Relaxed structures from a DFT study of these cases:
- tetrakis(dimethylamido)hafnium adsorbed on a full inhibitor layer of 1,3-dimethylimidazol-2-ylidene (bound by IMe → C5H7N2* + ½ H2; 3.4 per nm²) on bare W(110)
- the reaction Hf(NMe2)4 → C8H23HfN4* + H* (by C-H scission; Hf(NMe2)4 = tetrakis(dimethylamido)hafnium) at a full inhibitor layer of 1,3-dimethylimidazol-2-ylidene (bound by IMe → C5H7N2* + ½ H2; 3.4 per nm²) on bare W(110)
- the reaction Hf(NMe2)4 → Hf(NMe2)3* + NMe2* (Hf(NMe2)4 = tetrakis(dimethylamido)hafnium) at a full inhibitor layer of 1,3-dimethylimidazol-2-ylidene (bound by IMe → C5H7N2* + ½ H2; 3.4 per nm²) on bare W(110)
- tetrakis(dimethylamido)hafnium adsorbed on a full inhibitor layer of 1,3-dimethylimidazol-2-ylidene (bound by IMe → C5H7N2* + ½ H2; 3.4 per nm²), less one molecule per cell, on bare W(110)
- the reaction Hf(NMe2)4 → C8H23HfN4* + H* (by C-H scission; Hf(NMe2)4 = tetrakis(dimethylamido)hafnium) at a full inhibitor layer of 1,3-dimethylimidazol-2-ylidene (bound by IMe → C5H7N2* + ½ H2; 3.4 per nm²), less one molecule per cell, on bare W(110)
- the reaction Hf(NMe2)4 → Hf(NMe2)3* + NMe2* (Hf(NMe2)4 = tetrakis(dimethylamido)hafnium) at a full inhibitor layer of 1,3-dimethylimidazol-2-ylidene (bound by IMe → C5H7N2* + ½ H2; 3.4 per nm²), less one molecule per cell, on bare W(110)

They can include metastable forms and reference structures, such as a clean host or a free molecule. Learned potentials proposed many of the starting structures, and made any amorphous part.

A slab (C28H52HfN12W84), relaxed in r2SCAN+rVV10 with the first 42 atoms held:
177
Lattice="12.9382 0 0 -5.9863 11.47 0 0 0 30" pbc="T T F"
W 3.862 0.273 6
W 11.586 0.819 6
W 6.373 1.365 6
W 1.159 1.912 6
W 8.883 2.458 6
W 3.669 3.004 6
W -1.545 3.55 6
W 6.179 4.096 6
W 0.965 4.643 6
W 8.69 5.189 6
W 3.476 5.735 6
W -1.738 6.281 6
W 5.986 6.827 6
W 0.772 7.374 6
W 8.497 7.92 6
W 3.283 8.466 6
W -1.931 9.012 6
W 5.793 9.558 6
W 0.579 10.104 6
W -4.635 10.651 6
W 3.09 11.197 6
W 0 0 8.235
W 7.724 0.546 8.235
W 2.51 1.092 8.235
W 10.235 1.639 8.235
W 5.021 2.185 8.235
W -0.193 2.731 8.235
W 7.531 3.277 8.235
W 2.317 3.823 8.235
W 10.042 4.37 8.235
W 4.828 4.916 8.235
W -0.386 5.462 8.235
W 7.338 6.008 8.235
W 2.124 6.554 8.235
W -3.09 7.101 8.235
W 4.635 7.647 8.235
W -0.579 8.193 8.235
W 7.145 8.739 8.235
W 1.931 9.285 8.235
W -3.283 9.832 8.235
W 4.441 10.378 8.235
W -0.772 10.924 8.235
W 1.172 1.926 10.422
W 5.789 9.562 10.436
W 3.871 0.277 10.479
W 11.6 0.834 10.457
W 6.371 1.364 10.493
W 8.884 2.442 10.464
W 3.674 3.012 10.493
W -1.542 3.565 10.479
W 6.178 4.089 10.488
W 0.973 4.639 10.476
W 8.68 5.177 10.481
W 3.466 5.744 10.451
W -1.737 6.282 10.454
W 5.982 6.827 10.488
W 0.763 7.368 10.488
W 8.491 7.917 10.48
W 3.282 8.459 10.47
W -1.937 9.006 10.466
W 0.595 10.107 10.478
W -4.634 10.657 10.476
W 3.084 11.199 10.482
W 0.033 -0.001 12.59
W -0.203 2.726 12.636
W 2.303 3.87 12.634
W 10.012 4.345 12.569
W 2.106 6.575 12.626
W 4.634 7.664 12.623
W -0.597 8.145 12.596
W 4.509 10.367 12.555
W 7.802 0.487 12.695
W 2.504 1.155 12.694
W 10.287 1.619 12.669
W 5.081 2.154 12.696
W 7.529 3.212 12.701
W 4.836 4.946 12.729
W 7.374 5.991 12.675
W -3.122 7.095 12.668
W 7.151 8.773 12.743
W 1.905 9.282 12.718
W -3.255 9.809 12.659
W -0.827 10.9 12.671
W -0.412 5.456 12.785
N 2.044 10.632 14.537
C 11.667 2.419 14.585
C 8.669 6.485 14.615
H -3.038 9.751 14.623
C -2.073 10.375 14.623
H 10.659 1.875 14.688
H 5.451 2.032 14.719
C 6.372 2.704 14.656
H 7.76 5.796 14.656
H 4.178 10.731 14.732
C 2.971 1.175 14.792
C -1.092 4.926 14.781
C 5.424 4.976 14.804
C 7.715 8.752 14.832
H 0.628 0.034 14.992
H 0.033 10.869 15.026
H 5.473 7.835 15.075
H -0.625 1.805 15.221
H 7.095 2.127 15.241
H 1.301 3.322 15.175
H 2.932 4.041 15.174
H 9.366 5.885 15.205
H 3.823 7.175 15.201
N -1.453 3.69 15.295
H -0.146 7.433 15.326
H -1.478 9.735 15.277
C 3.252 10.517 15.306
N 3.592 0.095 15.383
N 6.066 3.908 15.399
H -1.891 7.683 15.401
N 8.336 7.657 15.399
C 0.983 10.591 15.49
C 2.247 3.369 15.725
C 4.801 7.215 15.697
H 3.388 9.481 15.723
H 6.021 10.967 15.692
N 2.817 2.053 15.847
N 5.328 5.888 15.841
C 7.103 10.965 15.835
N -1.244 5.757 15.886
C -1.051 7.184 15.892
H 0.797 9.553 15.91
N 7.624 9.628 15.903
H 1.849 6.903 16.106
H 3.296 11.287 16.121
H 1.128 11.343 16.32
C -1.8 3.764 16.625
C 3.851 0.314 16.713
H 2.07 3.78 16.719
C 6.376 4.161 16.71
H 4.702 7.675 16.683
C 8.633 7.855 16.723
H 0.413 0.022 16.755
H -0.961 7.524 16.928
C 3.375 1.555 17.004
C -1.669 5.059 16.998
C 5.925 5.412 16.99
C -4.737 9.101 17.041
H 10.839 2.893 17.181
C 1.958 6.637 17.161
H 6.889 3.442 17.326
H 2.842 5.993 17.257
H 9.112 7.096 17.318
H -1.635 11.05 17.323
H 1.079 6.046 17.453
Hf 2.156 9.79 17.686
H 3.392 2.125 17.918
H -1.836 5.543 17.946
H 5.998 6.01 17.883
N 2.09 7.816 17.998
H -4.672 9.662 17.959
H 11.165 0.536 18.056
H 9.456 0.971 18.157
H 5.877 9.706 18.533
C 10.232 0.342 18.608
N 3.885 10.409 18.555
H 7.303 0.986 18.713
N 0.623 10.469 18.837
H 5.569 0.838 18.983
H 4.673 8.527 19.06
C 4.944 9.583 19.1
C 6.543 0.392 19.232
H -0.358 8.646 19.179
H -1.402 10.07 19.305
C 2.203 7.453 19.405
C -0.392 9.685 19.51
H 10.375 0.69 19.642
H 3.077 6.811 19.579
H 1.313 6.905 19.745
H 2.308 8.341 20.039
H 5.157 9.84 20.149
H 6.706 0.519 20.313
H -0.26 9.703 20.603

A slab (C28H52HfN12W84), relaxed in r2SCAN+rVV10 with the first 42 atoms held:
177
Lattice="12.9382 0 0 -5.9863 11.47 0 0 0 30" pbc="T T F"
W 3.862 0.273 6
W 11.586 0.819 6
W 6.373 1.365 6
W 1.159 1.912 6
W 8.883 2.458 6
W 3.669 3.004 6
W -1.545 3.55 6
W 6.179 4.096 6
W 0.965 4.643 6
W 8.69 5.189 6
W 3.476 5.735 6
W -1.738 6.281 6
W 5.986 6.827 6
W 0.772 7.374 6
W 8.497 7.92 6
W 3.283 8.466 6
W -1.931 9.012 6
W 5.793 9.558 6
W 0.579 10.104 6
W -4.635 10.651 6
W 3.09 11.197 6
W 0 0 8.235
W 7.724 0.546 8.235
W 2.51 1.092 8.235
W 10.235 1.639 8.235
W 5.021 2.185 8.235
W -0.193 2.731 8.235
W 7.531 3.277 8.235
W 2.317 3.823 8.235
W 10.042 4.37 8.235
W 4.828 4.916 8.235
W -0.386 5.462 8.235
W 7.338 6.008 8.235
W 2.124 6.554 8.235
W -3.09 7.101 8.235
W 4.635 7.647 8.235
W -0.579 8.193 8.235
W 7.145 8.739 8.235
W 1.931 9.285 8.235
W -3.283 9.832 8.235
W 4.441 10.378 8.235
W -0.772 10.924 8.235
W 1.169 1.928 10.421
W 3.465 5.744 10.445
W 5.793 9.563 10.437
W 3.873 0.28 10.482
W 11.598 0.833 10.456
W 6.367 1.364 10.494
W 8.879 2.441 10.465
W 3.672 3.012 10.49
W -1.541 3.565 10.477
W 6.176 4.085 10.49
W 0.97 4.641 10.473
W 8.675 5.179 10.488
W -1.741 6.283 10.459
W 5.984 6.826 10.484
W 0.762 7.369 10.484
W 8.492 7.913 10.48
W 3.282 8.462 10.466
W -1.938 9.01 10.468
W 0.596 10.111 10.481
W -4.631 10.659 10.477
W 3.084 11.195 10.483
W 0.04 0.005 12.585
W -0.199 2.733 12.636
W 2.307 3.867 12.624
W 10.02 4.357 12.574
W 2.116 6.574 12.613
W -3.106 7.112 12.649
W 4.637 7.658 12.603
W -0.593 8.153 12.601
W 4.5 10.376 12.564
W 7.818 0.473 12.709
W 2.519 1.163 12.695
W 10.292 1.62 12.651
W 5.082 2.17 12.746
W 7.552 3.221 12.667
W 4.846 4.962 12.717
W 7.38 6.008 12.733
W 7.156 8.785 12.729
W 1.896 9.273 12.719
W -3.246 9.824 12.67
W -0.809 10.905 12.668
W -0.413 5.46 12.785
C 11.58 2.438 14.55
N 2.104 10.591 14.489
H 4.235 10.155 14.648
C -2.049 10.393 14.62
H 10.636 1.814 14.691
C 6.209 2.698 14.653
H 7.354 2.711 14.689
C 8.436 6.491 14.657
H -3.372 6.652 14.665
H -3.024 9.784 14.667
C 3.089 1.232 14.769
C -1.151 4.933 14.773
C 5.276 4.972 14.827
C 7.429 8.723 14.873
H 2.898 4.028 14.962
H 5.145 7.726 14.956
H 6.171 11.089 14.982
H 0.137 11.004 15.093
H -0.64 1.903 15.183
N -1.642 3.713 15.216
H -1.406 9.764 15.235
C 3.361 10.521 15.23
H 6.02 1.803 15.26
H 8.366 5.57 15.25
H -0.135 7.343 15.305
N 3.686 0.139 15.364
H 1.303 3.36 15.426
N 5.788 3.858 15.433
H 3.523 7.174 15.475
N 7.914 7.59 15.464
C 1.08 10.695 15.533
H 9.615 0.017 15.68
H 0.777 0.107 15.695
C 2.355 3.423 15.716
C 4.584 7.184 15.741
N 2.949 2.116 15.821
H -1.792 7.789 15.768
C 6.84 10.953 15.844
N -1.332 5.745 15.883
N 5.107 5.85 15.87
N 7.201 9.561 15.94
C -0.95 7.133 16.006
H 3.276 9.771 16.034
H 0.933 9.742 16.072
H 1.371 11.448 16.277
C 10.815 3.79 16.507
C 3.909 0.339 16.705
H 2.45 3.94 16.672
H 4.741 7.717 16.68
C 5.959 4.04 16.782
C 8.009 7.718 16.828
H 6.317 11.258 16.753
C -1.933 5.063 16.919
C 3.454 1.589 16.988
H 10.393 2.935 17.006
H -0.609 7.328 17.028
C 5.522 5.295 17.064
C 7.554 8.959 17.134
H 1.801 6.659 17.248
H -1.615 11.061 17.335
H 6.366 3.272 17.417
H 8.362 6.916 17.454
H 2.608 8.183 17.6
H 8.078 1.379 17.934
H 3.457 2.151 17.907
H -2.165 5.545 17.854
H 5.48 5.841 17.99
C 2.178 7.292 18.067
H 7.439 9.462 18.079
H 3.839 11.106 18.093
H 2.992 6.739 18.564
H -3.095 9.439 18.705
H 6.578 1.18 18.845
H 0.068 5.835 18.846
C 7.66 1.014 18.887
N 1.128 7.662 18.987
H -1.984 8.114 19.042
C 3.393 10.821 19.059
N 1.969 11.084 19.09
H 3.594 9.756 19.221
C -2.386 9.048 19.449
Hf 0.631 9.587 19.376
H 3.458 0.254 19.561
C 0.502 6.511 19.6
H 8.072 1.643 19.69
N -1.32 9.993 19.71
H 3.925 11.373 19.848
H 1.222 5.923 20.188
H -0.294 6.821 20.284
C -1.823 11.238 20.251
H 4.984 0.465 20.448
H -2.951 8.807 20.362
H -2.348 11.08 21.203
